Relaxed crystal structures

Ni2SbTe2 (P63/mmc), relaxed in PBE:
{"group": "P6_3/mmc", "cell": {"a": 3.938, "c": 16.142}, "sites": [["Ni", "4e", 0, 0, 0.1676], ["Sb", "2c", "1/3", "2/3", 0.25], ["Te", "4f", "1/3", "2/3", 0.5925]]}
